Relaxed structures: LaAgOSe

In LaAgOSe, every La atom was replaced by Sc, Y or Lu. Each began in the structure of LaAgOSe, and the atoms and the lattice relaxed within its symmetry.

LaAgOSe (P4/nmm), relaxed in HSE06 (VASP):
{"group": "P4/nmm", "origin": 2, "cell": {"a": 4.129, "c": 9.398}, "sites": [["Ag", "2a", 0.25, 0.75, 0], ["La", "2c", 0.25, 0.25, 0.6269], ["O", "2b", 0.25, 0.75, 0.5], ["Se", "2c", 0.25, 0.25, 0.1959]]}

YAgOSe (P4/nmm), unstable to distortion according to a learned potential, relaxed in PBEsol (VASP):
{"group": "P4/nmm", "origin": 2, "cell": {"a": 3.91, "c": 9.214}, "sites": [["Ag", "2a", 0.25, 0.75, 0], ["O", "2b", 0.25, 0.75, 0.5], ["Se", "2c", 0.25, 0.25, 0.2093], ["Y", "2c", 0.25, 0.25, 0.6181]]}

YAgOSe (P4/nmm), unstable to distortion according to a learned potential, relaxed in r2SCAN (VASP):
{"group": "P4/nmm", "origin": 2, "cell": {"a": 3.942, "c": 9.421}, "sites": [["Ag", "2a", 0.25, 0.75, 0], ["O", "2b", 0.25, 0.75, 0.5], ["Se", "2c", 0.25, 0.25, 0.2092], ["Y", "2c", 0.25, 0.25, 0.6157]]}

YAgOSe (P4/nmm), held on the lattice of LaAgOSe, relaxed in HSE06 (VASP):
{"group": "P4/nmm", "origin": 2, "cell": {"a": 4.129, "c": 9.397}, "sites": [["Ag", "2a", 0.25, 0.75, 0], ["O", "2b", 0.25, 0.75, 0.5], ["Se", "2c", 0.25, 0.25, 0.2046], ["Y", "2c", 0.25, 0.25, 0.6066]]}

YAgOSe (P4/nmm), held on the lattice of LaAgOSe, relaxed in PBEsol (VASP):
{"group": "P4/nmm", "origin": 2, "cell": {"a": 4.09, "c": 9.153}, "sites": [["Ag", "2a", 0.25, 0.75, 0], ["O", "2b", 0.25, 0.75, 0.5], ["Se", "2c", 0.25, 0.25, 0.2055], ["Y", "2c", 0.25, 0.25, 0.6108]]}

YAgOSe (P4/nmm), held on the lattice of LaAgOSe, relaxed in r2SCAN (VASP):
{"group": "P4/nmm", "origin": 2, "cell": {"a": 4.126, "c": 9.412}, "sites": [["Ag", "2a", 0.25, 0.75, 0], ["O", "2b", 0.25, 0.75, 0.5], ["Se", "2c", 0.25, 0.25, 0.2057], ["Y", "2c", 0.25, 0.25, 0.608]]}
